Relaxed crystal structures

Pd7Se2 (P21/c), relaxed in PBEsol:
{"group": "P2_1/c", "cell": {"a": 5.526, "b": 5.338, "c": 9.364, "beta": 93.67}, "sites": [["Pd", "2a", 0, 0, 0], ["Pd", "4e", 0.0731, 0.1568, 0.2926], ["Pd", "4e", 0.2942, 0.0827, 0.5739], ["Pd", "4e", 0.4678, 0.6008, 0.6479], ["Se", "4e", 0.2748, 0.7286, 0.8782]]}
